Relaxed surfaces of Lu2SiO5 (C2/c)

Miller indices refer to the conventional cell with roughly a = 14.3 Å, b = 6.6 Å, c = 10.3 Å, beta = 122.2°. A slab's termination, or an adsorbate's site, needn't be the most stable one. Unless it was free, the lattice is the bulk crystal's, which may come from another functional.

A (20-1) slab (16 Lu, 40 O and 8 Si atoms), relaxed in r2SCAN+rVV10:
64
Lattice="6.5999 0 0 3.2999 8.761 0 0 0 29.5105" pbc="T T F"
O 6.374 1.096 8.02
O 3.671 5.954 8.58
O 7.037 3.525 9.008
Lu 8.226 5.399 9.018
O 8.2 7.616 9.006
Si 6.078 2.175 9.15
Lu 3.688 8.09 9.152
O 2.502 0.092 9.45
O 4.564 2.658 9.618
O 6.45 6.251 10.013
Si 6.939 7.827 10.004
Lu 2.269 2.207 10.1
Lu 4.709 4.964 10.132
O 6.715 1.418 10.505
O 2.575 4.383 10.579
O 4.075 6.995 11.109
O 7.512 8.345 11.429
O 2.77 2.087 12.089
Lu 5.071 1.534 12.2
O 4.821 4.09 12.297
Si 3.974 7.362 12.671
Lu 2.606 4.245 12.769
O 7.232 5.226 12.796
O 6.576 0.039 12.985
O 6.712 2.676 13.242
Si 6.113 4.183 13.323
O 3.044 6.271 13.443
Lu 7.616 7.327 13.419
O 5.37 7.485 13.526
Lu 1.777 1.211 13.837
O 4.042 0.729 13.988
O 2.348 3.217 14.695
O 5.648 4.612 14.815
O 7.342 7.1 15.523
Lu 5.077 6.618 15.674
O 2.07 0.344 15.985
Lu 4.316 0.501 16.092
O 6.344 1.558 16.067
Si 2.813 3.646 16.188
O 3.412 5.152 16.269
O 3.276 7.79 16.525
O 3.932 2.602 16.714
Lu 5.906 3.583 16.742
Si 0.674 0.466 16.839
O 1.521 3.738 17.214
Lu 8.371 6.295 17.31
O 6.07 5.741 17.422
O 7.512 8.245 18.082
O 0.775 0.833 18.402
O 5.875 3.445 18.932
O 3.415 6.411 19.006
Lu 1.409 2.864 19.379
Lu 5.569 5.622 19.411
Si 3.639 0.002 19.507
O 3.15 1.577 19.497
O 7.864 5.171 19.892
O 5.802 7.737 20.061
Si 2.778 5.654 20.361
Lu 3.688 8.5 20.359
O 4.9 0.213 20.504
Lu 4.926 2.429 20.493
O 3.737 4.303 20.503
O 6.97 1.875 20.931
O 3.075 6.733 21.49

A (11-1) slab (16 Lu, 40 O and 8 Si atoms), relaxed in r2SCAN+rVV10:
64
Lattice="7.8459 0 0 -0.1522 9.3607 0 0 0 26.0065" pbc="T T F"
O 3.323 4.335 7.774
O 5.802 9.147 7.876
Lu 2.717 6.357 8.093
O 6.327 2.523 8.36
O 1.441 8.028 8.507
Si 5.5 1.147 8.623
O 3.933 1.513 8.612
Lu 5.366 4.373 8.569
O 4.536 6.511 9.006
Lu 2.571 2.899 9.288
O 7.152 5.594 9.255
Lu 6.282 7.776 9.395
O 1.526 1.055 9.906
O 1.952 5.584 9.899
Si 1.541 8.797 9.92
O 5.85 0.667 10.216
Si 0.441 5.068 10.316
O 0.637 3.46 10.365
O 4.283 3.995 10.37
O 2.852 8.346 10.792
O 0.155 8.414 10.775
Lu 7.651 1.504 11.23
Lu 3.642 6.274 11.243
O 5.402 7.44 11.451
O 0.151 5.619 11.81
Lu 4.595 0.096 11.908
Si 4.668 3.448 11.88
O 6.227 3.113 12.018
O 3.731 2.152 12.127
Lu 7.222 7.529 12.634
O 4.197 4.711 12.784
O 6.5 0.214 12.892
O 0.712 2.031 13.114
O 2.863 6.895 13.223
Lu 7.684 4.077 13.372
O 3.481 0.094 13.88
O 0.833 8.493 13.989
Lu 2.617 2.149 14.098
Si 2.391 8.158 14.126
O 6.909 5.987 14.196
O 1.658 4.166 14.555
Lu 7.407 0.741 14.776
Lu 3.418 5.332 14.763
O 6.905 3.192 15.232
O 4.208 3.26 15.214
O 2.777 7.611 15.636
O 6.422 8.146 15.642
Si 6.618 6.538 15.69
O 1.362 1.578 15.791
O 5.686 1.19 16.1
Si 5.519 2.809 16.086
O 5.108 6.022 16.108
Lu 0.778 3.83 16.612
Lu 4.489 8.707 16.719
O -0.092 6.012 16.752
O 2.524 5.095 17.001
O 3.279 0.732 17.394
Si 1.712 1.098 17.383
Lu 1.694 7.233 17.438
O 5.618 3.578 17.499
O 0.733 9.083 17.647
Lu 4.343 5.249 17.913
O 1.258 2.459 18.13
O 3.737 7.271 18.233

A (110) slab (16 Lu, 40 O and 8 Si atoms), relaxed in r2SCAN+rVV10 with the first 24 atoms held:
64
Lattice="7.8459 0 0 -2.928 8.8922 0 0 0 25.8214" pbc="T T F"
O 5.535 2.61 10.697
Lu 3.749 1.542 11.217
Si 0.643 0.176 11.32
O 3.442 5.817 11.352
Lu -0.512 3.411 11.563
Lu -0.35 6.723 11.64
O 1.519 8.071 11.907
O 1.014 4.958 12.048
O 0.606 1.58 12.139
O 3.228 3.413 12.414
Si 2.588 4.907 12.392
O -2.148 7.852 12.39
O 4.137 1.193 13.408
O -1.262 5.646 13.431
Si 1.848 8.591 13.429
O 6.758 3.026 13.683
O 3.422 8.539 13.774
O 2.917 5.427 13.915
Lu 4.786 6.774 14.182
Lu 0.031 1.194 14.258
Si -1.125 4.429 14.501
O 0.994 7.681 14.469
Lu 3.615 3.064 14.605
O 1.829 1.996 15.124
O 6.952 0.048 7.564
O 1.839 1.574 7.872
O 1.383 4.315 7.881
O -1.587 7.293 8.007
O 5.791 3.802 8.156
Si 4.756 7.781 8.337
Lu -0.429 5.192 8.5
Lu -0.11 8.773 8.544
Lu 6.312 1.803 8.747
Si 1.655 2.95 8.686
O 3.927 6.46 8.743
O 4.667 0.486 9.357
O 0.63 6.812 9.541
O 0.245 2.832 9.592
O 2.919 3.049 9.731
Lu 4.533 4.509 9.753
Lu 2.534 7.424 10.119
O 4.536 8.705 10.063
O -1.347 5.211 10.504
O 2.12 0.108 10.578
O 5.244 4.498 15.244
O -2.062 8.287 15.317
Lu 1.902 6.074 15.702
O -0.1 4.793 15.758
Lu 2.831 0.097 16.069
O 4.445 1.556 16.091
O 7.12 1.774 16.229
O 3.806 6.685 16.281
O 2.697 4.119 16.465
Si 5.71 1.656 17.136
Lu 1.052 2.803 17.074
O 0.509 7.038 17.078
Lu 4.546 4.725 17.277
Lu 4.865 8.305 17.322
Si -0.32 5.716 17.485
O 1.573 0.804 17.665
O -1.822 6.205 17.815
O 5.981 0.29 17.941
O 5.526 3.032 17.949
O 0.412 4.558 18.258

A (001) slab (16 Lu, 40 O and 8 Si atoms), relaxed in r2SCAN+rVV10:
64
Lattice="6.5999 0 0 -3.2999 7.1182 0 0 0 31.8277" pbc="T T F"
Lu 1.473 2.669 8.044
O -0.217 4.258 7.98
O 3.555 2.577 8.123
O 0.225 0.993 8.346
O 0.496 6.816 8.742
Lu 4.286 4.398 8.875
Si 0.569 5.274 9.022
O 2.075 4.598 9.054
Si 0.592 0.651 9.879
Lu 4.017 1.366 9.993
O 1.774 1.819 10.139
O -2.207 6.262 10.127
O 0.005 4.8 10.484
O 4.033 3.498 10.759
O 6 1.012 10.916
Lu 1.739 3.728 11.376
Lu -1.661 5.106 11.966
O 3.693 0.467 12.057
O 2.7 5.239 12.49
O 0.044 3.922 12.877
Lu 5.724 0.197 12.977
O -1.964 7.106 13.136
Si 2.681 0.921 13.241
O 2.349 2.496 13.16
Si -0.606 3.488 14.301
O 5.62 1.925 14.403
O -1.922 4.467 14.38
Lu 2.446 4.255 14.507
O 3.307 0.442 14.67
O 2.652 6.316 15.034
O 0.437 3.949 15.457
Lu -1.695 6.421 15.619
Lu 4.995 0.697 16.209
O 2.863 3.169 16.371
O 0.648 0.803 16.793
O -0.007 6.676 17.157
Lu 0.854 2.863 17.321
O 5.222 2.651 17.448
O -2.32 5.193 17.425
Si 3.906 3.63 17.527
Si 0.619 6.197 18.586
O 5.264 0.012 18.691
O 0.951 4.622 18.667
Lu -2.424 6.921 18.85
O 3.256 3.196 18.951
O 0.6 1.879 19.337
O -0.394 6.651 19.771
Lu 4.961 2.013 19.862
Lu 1.561 3.39 20.452
O -2.7 6.106 20.912
O -0.733 3.62 21.068
O 3.295 2.318 21.344
O 5.507 0.856 21.701
O 1.526 5.299 21.688
Lu -0.717 5.752 21.835
Si 2.708 6.467 21.948
Si 2.731 1.845 22.806
O 1.225 2.52 22.774
Lu -0.986 2.72 22.953
O 2.804 0.302 23.085
O 3.075 6.125 23.482
O -0.255 4.541 23.704
O 3.517 2.86 23.848
Lu 1.827 4.449 23.784

A (20-1) slab (24 Lu, 60 O and 12 Si atoms), relaxed in r2SCAN+rVV10 with the first 38 atoms held:
96
Lattice="6.5999 0 0 3.2999 8.761 0 0 0 36.4938" pbc="T T F"
Lu 1.691 1.221 13.765
O 3.951 0.689 13.976
O 2.317 3.232 14.603
O 5.617 4.596 14.907
O 7.251 7.139 15.534
Lu 4.991 6.607 15.746
O 1.929 0.388 15.916
Lu 4.14 0.548 16.114
Si 2.689 3.671 16.109
O 6.151 1.504 16.229
O 3.286 5.176 16.248
O 3.748 2.633 16.773
O 3.313 7.722 16.754
Si 0.611 0.467 16.893
Lu 5.76 3.59 16.889
O 7.971 3.749 17.086
Lu 8.209 6.292 17.256
O 5.949 5.759 17.468
O 7.583 8.303 18.095
O 0.983 0.905 18.399
O 5.949 3.448 19.026
Lu 1.609 2.916 19.238
O 7.971 5.459 19.408
Lu 5.76 5.618 19.605
Si 7.211 8.741 19.601
O 3.313 1.485 19.74
O 3.748 6.575 19.72
O 3.286 4.032 20.245
O 6.151 7.703 20.265
Si 2.689 5.537 20.384
Lu 4.14 8.66 20.38
O 5.229 0.058 20.578
Lu 4.991 2.601 20.748
O 7.251 2.069 20.959
O 5.617 4.612 21.587
O 2.317 5.975 21.891
O 3.951 8.518 22.518
Lu 8.29 7.986 22.729
O 6.324 1.095 8.019
O 3.624 5.966 8.577
O 7 3.521 8.975
Lu 8.172 5.407 8.983
O 8.139 7.62 8.995
Si 6.024 2.185 9.139
Lu 3.626 8.095 9.161
O 2.443 0.088 9.442
O 4.51 2.682 9.59
O 6.4 6.244 10.003
Si 6.88 7.822 9.996
Lu 2.215 2.214 10.05
Lu 4.652 4.975 10.14
O 6.651 1.441 10.504
O 2.515 4.39 10.542
O 4.009 6.985 11.11
O 7.445 8.333 11.426
O 2.7 2.093 12.042
Lu 4.99 1.529 12.211
O 4.739 4.099 12.343
Lu 2.523 4.27 12.715
Si 3.886 7.354 12.674
O 7.134 5.198 12.822
O 6.516 0.048 12.96
O 6.594 2.651 13.303
Si 6.02 4.171 13.395
O 2.919 6.285 13.425
Lu 7.494 7.314 13.416
O 5.272 7.448 13.537
O 5.272 1.76 22.957
Lu 0.895 1.894 23.078
O 2.919 2.923 23.068
Si 6.02 5.037 23.099
O 6.594 6.556 23.191
O 3.216 0.399 23.534
O 7.134 4.01 23.672
Si 3.886 1.854 23.82
Lu 2.523 4.938 23.778
O 4.739 5.109 24.151
Lu 4.99 7.678 24.282
O 2.7 7.115 24.452
O 0.845 0.874 25.068
O 4.009 2.223 25.383
O 2.515 4.817 25.952
O 6.651 7.767 25.99
Lu 4.652 4.233 26.354
Lu 8.815 6.994 26.444
Si 6.88 1.385 26.497
O 6.4 2.963 26.491
O 4.51 6.526 26.904
O 5.743 0.359 27.052
Lu 3.626 1.113 27.333
Si 6.024 7.023 27.355
O 1.539 1.588 27.499
Lu 1.572 3.801 27.511
O 7 5.687 27.519
O 3.624 3.242 27.917
O 6.324 8.113 28.474

A (101) slab (32 Lu, 80 O and 16 Si atoms), relaxed in r2SCAN+rVV10 with the first 60 atoms held:
128
Lattice="6.5999 0 0 0 21.4539 0 0 0 26.9033" pbc="T T F"
O 6.151 0.8 11.21
O 3.748 11.527 11.21
O 0.983 3.048 11.327
O 2.317 13.775 11.327
O 0.651 7.317 11.56
O 2.649 18.044 11.56
O 5.229 5.358 11.685
O 4.671 16.085 11.685
Lu 0.84 5.2 11.883
Lu 2.46 15.927 11.883
Si 3.911 4.421 11.972
Lu 4.991 7.639 12.034
Lu 1.609 9.181 12.017
Si 5.989 15.148 11.972
Lu 4.909 18.366 12.034
Lu 1.691 19.908 12.017
Si 0.611 1.672 12.08
Si 2.689 12.399 12.08
Lu 4.14 0.893 12.168
Lu 5.76 11.62 12.168
O 1.929 0.735 12.367
O 1.371 11.462 12.367
O 5.949 9.503 12.491
O 3.951 20.23 12.491
O 4.283 3.045 12.724
O 5.617 13.772 12.724
O 2.851 5.293 12.842
O 0.449 16.02 12.842
O 3.286 8.438 13.323
O 0.014 19.164 13.323
O 0.014 1.86 13.58
O 3.286 12.587 13.58
O 0.449 5.005 14.061
O 2.851 15.732 14.061
O 5.617 7.253 14.179
O 4.283 17.98 14.179
O 3.951 0.795 14.412
O 5.949 11.522 14.412
O 1.371 9.563 14.536
O 1.929 20.29 14.536
Lu 5.76 9.405 14.735
Lu 4.14 20.132 14.735
Si 2.689 8.626 14.823
Si 0.611 19.353 14.823
Lu 1.691 1.117 14.886
Lu 4.909 2.659 14.869
Si 5.989 5.877 14.932
Lu 1.609 11.844 14.886
Lu 4.991 13.386 14.869
Si 3.911 16.604 14.932
Lu 2.46 5.098 15.02
Lu 0.84 15.825 15.02
O 4.671 4.94 15.219
O 5.229 15.667 15.219
O 2.649 2.981 15.343
O 0.651 13.708 15.343
O 2.317 7.25 15.576
O 0.983 17.977 15.576
O 3.748 9.498 15.694
O 6.151 20.225 15.694
O 3.701 0.318 7.855
O 6.199 11.045 7.855
O 2.75 7.098 8.403
O 0.55 17.825 8.403
O 5.942 3.126 8.748
O 3.978 9.548 8.654
O 3.958 13.852 8.748
O 5.922 20.275 8.654
O 1.286 1.169 8.822
O 2.014 11.895 8.822
Lu 5.545 0.863 8.946
Lu 4.355 11.589 8.946
Si 2.68 0.329 9.08
Si 0.62 11.056 9.08
Si 3.814 8.066 9.158
Si 6.086 18.793 9.158
Lu 1.433 3.245 9.293
O 5.269 7.213 9.276
Lu 1.867 13.972 9.293
O 4.631 17.94 9.276
Lu 5.129 4.964 9.354
Lu 0.898 7.479 9.391
Lu 4.771 15.691 9.354
Lu 2.402 18.206 9.391
O 0.639 5.288 9.677
O 2.661 16.015 9.677
O 0.959 9.618 9.841
O 2.341 20.345 9.841
O 3.584 1.25 10.143
O 6.316 11.977 10.143
O 3.339 4.256 10.428
O 6.56 14.983 10.428
O 3.278 8.089 10.743
O 0.022 18.816 10.743
O 0.022 2.209 16.161
O 3.278 12.936 16.161
O 6.56 6.042 16.476
O 3.339 16.769 16.476
O 6.316 9.048 16.761
O 3.584 19.775 16.761
O 2.341 0.68 17.063
O 0.959 11.407 17.063
O 2.661 5.01 17.227
O 0.639 15.737 17.227
Lu 2.402 2.819 17.513
Lu 4.771 5.334 17.549
Lu 0.898 13.546 17.513
Lu 5.129 16.061 17.549
O 4.631 3.085 17.627
Lu 1.867 7.053 17.611
O 5.269 13.812 17.627
Lu 1.433 17.78 17.611
Si 6.086 2.232 17.745
Si 3.814 12.959 17.745
Si 0.62 9.969 17.823
Si 2.68 20.696 17.823
Lu 4.355 9.435 17.958
Lu 5.545 20.162 17.958
O 2.014 9.129 18.081
O 1.286 19.856 18.081
O 5.922 0.75 18.249
O 3.958 7.172 18.155
O 3.978 11.477 18.249
O 5.942 17.899 18.155
O 0.55 3.2 18.5
O 2.75 13.927 18.5
O 6.199 9.98 19.048
O 3.701 20.707 19.048

A (021) slab (32 Lu, 80 O and 16 Si atoms), relaxed in r2SCAN+rVV10:
128
Lattice="9.3619 0 0 2.5814 14.0004 0 0 0 28.0411" pbc="T T F"
O 6.627 0.52 8.168
O 1.229 4.437 8.166
O 2.27 7.442 8.427
Lu 5.52 2.341 8.672
O 7.721 2.83 8.687
O 4.973 6.765 8.799
O 3.615 3.239 8.908
O 3.06 13.169 8.916
Si 1.956 3.322 9.027
O 8.298 12.092 9.005
O 1.409 1.77 9.057
Lu 6.947 7.352 9.239
O 6.824 9.443 9.168
Lu 8.698 0.918 9.344
O 8.065 5.47 9.345
Si 3.62 7.506 9.286
Si 8.591 13.592 9.357
Lu 10.316 6.178 9.538
Lu 3.212 11.139 9.502
Lu 8.744 10.117 9.62
Lu 5.025 13.814 9.647
O 3.96 9.067 9.7
O 4.636 0.513 9.791
Si 7.622 4.001 9.805
O 9.037 7.987 9.918
O 5.152 11.749 9.923
O 6.001 3.811 10.165
O 1.84 3.996 10.546
O 10.69 10.865 10.554
O 9.634 13.931 10.572
O 3.167 6.605 10.65
Lu 5.644 9.903 10.924
Lu 3.982 4.508 10.956
O 8.312 3.551 11.205
O 6.524 7.739 11.291
O 9.354 0.704 11.452
O 8.054 10.145 11.642
O 2.556 0.162 11.767
O 9.951 6.261 11.841
O 3.531 10.672 11.843
Si 11.279 10.406 12.011
Lu 4.665 0.719 12.221
O 4.462 2.832 12.258
O 5.632 5.402 12.272
Lu 8.771 7.98 12.271
Lu 10.067 4.197 12.375
O 10.836 8.909 12.368
Si 1.23 0.792 12.493
O 8.166 12.732 12.527
Si 5.933 6.943 12.596
Lu 10.331 13.597 12.647
Lu 6.603 3.481 12.7
Lu 2.537 6.99 12.715
Si 7.651 11.228 12.82
O 2.794 4.875 12.915
O 6.034 11.025 12.871
O 6.608 1.346 13.114
O 1.561 2.254 13.052
O 4.597 7.719 13.084
O 10.929 11.465 13.213
O 7.133 7.196 13.652
O 3.279 13.807 13.698
O 8.371 4.169 13.828
Lu 4.057 11.632 13.861
Lu 3.233 3.226 14.181
O 8.281 10.689 14.213
O 4.012 1.051 14.343
O 9.519 7.663 14.39
O 5.723 3.393 14.828
O 10.044 13.513 14.927
O 2.694 7.139 14.957
O 5.729 12.604 14.989
O 4.496 9.983 15.126
Si 9.001 3.63 15.221
O 1.257 3.833 15.17
Lu 4.754 7.868 15.326
Lu 10.05 11.377 15.341
Lu 6.321 1.262 15.394
Si 10.72 7.915 15.445
Si 3.479 0.065 15.548
O 8.487 2.126 15.514
O 5.817 5.949 15.673
Lu 6.586 10.661 15.666
Lu 0.044 0.139 15.82
Lu 7.882 6.878 15.77
O 11.02 9.456 15.769
O 2.829 12.026 15.783
Si 5.373 4.453 16.03
O 3.759 4.186 16.198
O 6.701 8.597 16.201
O 2.153 0.696 16.275
O 8.599 4.714 16.399
O 4.718 0.154 16.589
O 10.129 7.119 16.75
O 8.34 11.308 16.836
Lu 1.646 4.955 17.117
Lu 3.309 10.35 17.085
O 4.124 8.254 17.391
O 7.019 0.927 17.469
O 5.963 3.994 17.487
O 5.45 10.862 17.495
O 10.652 11.048 17.876
O 2.139 3.109 18.118
O 7.615 6.871 18.124
Si 9.03 10.857 18.236
O 0.073 0.345 18.25
O 3.331 5.791 18.341
Lu 2.266 1.044 18.394
Lu 7.908 4.741 18.421
Lu 4.078 3.719 18.539
Lu 6.336 8.68 18.503
Si 8.061 1.266 18.684
O 8.587 9.388 18.696
Lu 7.955 13.941 18.697
Si 3.67 7.353 18.755
Lu 9.705 7.506 18.802
O 9.828 5.416 18.873
O 8.354 2.766 19.036
Si 5.335 11.536 19.014
O 5.882 13.089 18.984
O 4.23 1.689 19.125
O 3.675 11.619 19.133
O 2.318 8.094 19.242
O 8.931 12.029 19.354
Lu 11.132 12.517 19.369
O 5.021 7.416 19.614
O 7.445 0.338 19.873
O 6.061 10.421 19.875

A (111) slab (24 Lu, 60 O and 12 Si atoms), relaxed in r2SCAN+rVV10 with the first 32 atoms held:
96
Lattice="7.8459 0 0 2.142 11.9259 0 0 0 27.5377" pbc="T T F"
O 3.982 11.384 11.935
Si 1.803 1.083 11.97
O 1.671 7.159 12.25
Lu 4.711 3.081 12.269
O 6.668 3.964 12.389
O 0.366 1.546 12.614
O 9.207 9.648 12.584
Lu 7.649 5.851 12.67
Lu 8.685 11.865 12.723
O 3.064 1.673 12.783
O 5.85 7.202 12.778
O 3.594 4.919 12.858
Si 2 8.352 13.328
Lu 5.101 10.062 13.327
O 3.574 8.474 13.654
O 6.899 11.183 13.695
O 5.688 1.797 13.842
O 1.166 4.506 13.883
Lu 7.486 2.918 14.21
Si 2.74 4.628 14.21
O 8.992 8.061 14.68
Lu 3.901 1.115 14.815
O 6.736 5.778 14.76
O 9.522 11.307 14.755
Lu 4.938 7.129 14.868
O 4.375 11.434 14.923
O 3.38 3.332 14.954
O 5.918 9.016 15.149
O 3.069 5.821 15.288
Lu 7.875 9.899 15.269
O 0.758 1.596 15.602
Si 2.937 11.897 15.568
O 7.005 6.959 7.637
O 4.197 2.949 7.919
O 3.663 11.877 8.22
Lu 9.601 11.082 8.367
Lu 2.44 1.958 8.548
O 3.998 5.557 8.53
Si 6.846 8.256 8.524
O 5.385 8.966 8.511
O 8.049 9.332 8.503
O 0.986 3.495 8.584
Lu 3.649 7.585 8.628
O 6.51 0.982 8.659
Lu 8.039 5.439 8.792
Si 4.647 4.111 8.916
O 6.239 4.257 9.286
O 1.758 6.975 9.388
O 2.827 9.544 9.481
O 3.986 0.361 9.568
Lu 4.676 10.713 9.794
Si 5.546 0.565 9.88
O 6.942 7.561 10.22
O 3.878 3.78 10.373
O 1.634 1.703 10.495
Lu 7.633 2.96 10.497
Lu 8.96 8.818 10.53
O 8.459 11.128 10.479
O 4.285 7.229 10.64
O 8.557 4.943 10.885
Lu 2.767 5.593 10.896
O 5.83 1.611 11.097
Si 5.632 7.819 11.278
O 5.662 9.426 11.34
O 6.925 3.554 16.197
Si 6.955 5.161 16.26
O 6.757 11.369 16.441
Lu 1.973 7.387 16.641
O 4.029 8.037 16.653
O 8.302 5.751 16.898
Lu 3.626 4.162 17.008
Lu 4.953 10.02 17.041
O 3.106 11.277 17.043
O 4.127 1.852 17.058
O 8.708 9.2 17.165
O 5.645 5.419 17.318
Si 4.899 0.489 17.657
Lu 7.911 2.267 17.744
O 6.458 0.693 17.97
O 1.914 3.436 18.057
O 2.982 6.005 18.15
O 6.348 8.723 18.251
Si 7.939 8.869 18.622
Lu 4.547 7.541 18.746
O 3.934 0.072 18.878
Lu 1.091 5.395 18.91
O 4.537 3.648 19.035
O 7.201 4.014 19.027
Si 5.741 4.724 19.014
O 8.588 7.423 19.007
O 3.755 9.485 18.953
Lu 2.3 11.022 18.99
Lu 2.986 1.898 19.171
O 1.077 1.103 19.318
O 8.39 10.031 19.619
O 5.582 6.021 19.9

A (110) slab (16 Lu, 40 O and 8 Si atoms), relaxed in r2SCAN+rVV10 with the first 28 atoms held:
64
Lattice="7.8459 0 0 -2.928 8.8922 0 0 0 27.8089" pbc="T T F"
O 7.151 1.619 11.526
O 3.74 6.745 11.472
O 2.76 4.145 11.691
Lu 0.973 3.077 12.21
Si 5.713 1.711 12.314
O 0.666 7.352 12.346
Lu 4.558 4.946 12.557
Lu 4.721 8.259 12.633
O 1.671 0.714 12.901
O -1.762 6.494 13.042
O 5.676 3.115 13.132
O 5.85 0.495 13.384
O 0.452 4.948 13.408
Si -0.188 6.442 13.386
Si 2 1.234 14.423
O 1.361 2.728 14.401
O 3.808 7.181 14.425
O 3.982 4.561 14.677
O 3.574 1.182 14.767
O 0.141 6.962 14.908
Lu 2.01 8.31 15.175
Lu 5.101 2.73 15.252
O 1.146 0.324 15.463
Si 3.945 5.965 15.495
Lu 0.839 4.599 15.598
O -0.947 3.531 16.118
O 5.918 0.931 16.337
O 2.508 6.057 16.283
O 4.201 1.442 8.48
O 3.542 8.665 8.709
O -1.305 5.785 8.799
Si 4.931 0.136 8.904
O 6.832 3.025 8.893
O 3.065 5.259 9.161
Lu 0.023 1.33 9.534
Lu 4.732 6.617 9.501
Si -1.091 4.44 9.657
O 1.187 7.9 9.661
Lu 3.605 3.239 9.797
O 1.863 2.014 10.282
O -2.115 8.334 10.503
O 5.342 4.452 10.569
O 0.17 4.532 10.699
Lu 1.802 5.975 10.744
Lu 2.77 0.102 11.108
O 4.498 1.547 11.254
O 5.16 6.129 16.555
Lu -0.958 7.574 16.701
Lu 0.01 1.701 17.065
O 1.643 3.144 17.11
O 4.317 3.224 17.24
O 0.999 8.234 17.306
O -0.051 5.662 17.527
Lu 6.053 4.437 18.012
O -2.303 8.668 18.148
Si 2.904 3.236 18.152
Lu 4.927 1.059 18.308
Lu 1.789 6.346 18.275
O 6.593 2.417 18.648
O 2.826 4.651 18.916
Si 4.727 7.54 18.904
O 3.118 1.891 19.01
O 3.188 7.903 19.1
O 5.458 6.234 19.329

A (20-3) slab (32 Lu, 80 O and 16 Si atoms), relaxed in r2SCAN+rVV10:
128
Lattice="6.5999 0 0 -3.2999 18.1042 0 0 0 30.9323" pbc="T T F"
O -0.285 16.511 7.527
Lu 1.935 0.087 8.121
O 3.139 17.858 8.146
O -1.605 14.281 8.506
O 3.592 1.532 8.85
Si -0.606 15.516 8.758
O 3.778 10.763 9.242
Lu 2.786 16.07 9.372
Lu 5.683 1.202 9.603
Lu -1.601 12.435 9.602
O 0.759 15.166 9.585
O -1.556 16.577 9.684
O 1.264 1.364 9.848
O 0.433 12.024 9.856
O 4.928 8.386 10.093
Si 2.756 2.019 10.211
Si 4.095 9.723 10.44
O 2.776 3.514 10.668
O 3.028 14.261 10.696
O 2.563 17.59 10.84
O -0.436 4.872 10.865
Lu 4.857 6.543 11.119
Lu 0.741 10.295 11.121
Lu 0.963 13.589 11.244
O 3.266 0.951 11.342
O 2.756 9.433 11.344
O -1.475 10.652 11.382
O 5.538 2.303 11.513
O 2.847 6.306 11.498
O -1.223 13.546 11.522
Lu -1.683 17.667 11.601
Si 5.872 3.821 12.049
Si 3.995 14.272 12.016
O 0.461 8.498 12.429
Lu 2.503 4.459 12.586
O 0.819 11.787 12.588
O -2.393 15.76 12.562
Lu 4.958 0.452 12.689
O 0.049 16.996 12.811
O 4.687 4.548 12.942
Lu 2.493 7.805 12.941
O 0.505 3.654 13.11
O 4.708 7.573 13.081
O 3.416 13.225 13.098
O 0.56 0.329 13.244
Lu -1.566 11.693 13.297
O 1.04 14.53 13.301
Si -0.577 8.361 13.67
Si 0.619 15.957 13.921
O 2.748 2.64 14.046
O 2.634 5.983 14.246
O -0.928 9.803 14.29
Lu 1.661 12.618 14.398
O 1.879 16.807 14.543
O 5.122 1.647 14.608
Lu 0.725 2.025 14.569
O 3.297 11.132 14.591
Lu -2.511 16.605 14.596
O -0.055 7.332 14.792
Lu 4.856 5.79 14.886
O 2.345 8.667 15.015
O -0.523 12.438 14.971
O -0.483 15.821 15.102
Si 3.833 2.474 15.228
Si 2.767 10.056 15.704
O 3.783 14.813 15.831
O 4.255 3.863 15.918
O 0.523 0.092 15.961
Lu 1.744 6.739 16.046
O 0.055 5.198 16.14
O 3.302 1.398 16.342
O 1.478 10.882 16.324
Lu -0.789 14.029 16.336
Lu -0.725 10.504 16.363
O 1.421 13.827 16.389
Lu 1.639 18.016 16.534
O 0.928 2.726 16.642
O 3.966 6.546 16.687
O 3.851 9.889 16.886
Si 2.681 14.677 17.011
Si 0.577 4.169 17.262
Lu 1.566 0.837 17.635
O 2.26 16.104 17.632
O -0.56 12.2 17.688
O -0.505 8.875 17.822
O -0.116 17.408 17.834
O 1.892 4.956 17.851
Lu 4.107 4.725 17.991
O 1.913 7.982 17.991
O 3.251 13.638 18.122
Lu 1.642 12.077 18.243
O 5.781 0.743 18.345
Lu 4.097 8.071 18.347
O -0.907 14.874 18.37
O -0.461 4.032 18.503
Si 0.728 8.709 18.883
Si -0.695 16.361 18.916
Lu -1.617 12.967 19.331
O 3.753 6.223 19.434
O 1.062 10.227 19.42
O -2.077 17.088 19.41
O 1.475 1.878 19.551
O 3.844 3.097 19.589
O 3.334 11.579 19.59
Lu 2.336 17.045 19.688
Lu 5.859 2.235 19.811
Lu 1.743 5.986 19.813
O 0.436 7.658 20.067
O 0.737 13.044 20.093
O 0.272 16.373 20.237
O 3.824 9.016 20.265
Si 2.505 2.807 20.493
Si 3.844 10.511 20.721
O 1.672 4.143 20.84
O 6.166 0.506 21.077
O -1.264 11.166 21.085
O -1.744 14.057 21.248
Lu 1.601 0.094 21.33
Lu 0.916 11.328 21.329
O 2.541 15.468 21.347
Lu 0.514 14.563 21.56
O 2.822 1.767 21.691
O 3.008 10.998 22.083
Si -2.694 15.118 22.175
O -1.695 16.353 22.427
Lu -1.935 12.443 22.811
O 0.161 12.776 22.787
O 3.585 14.123 23.406
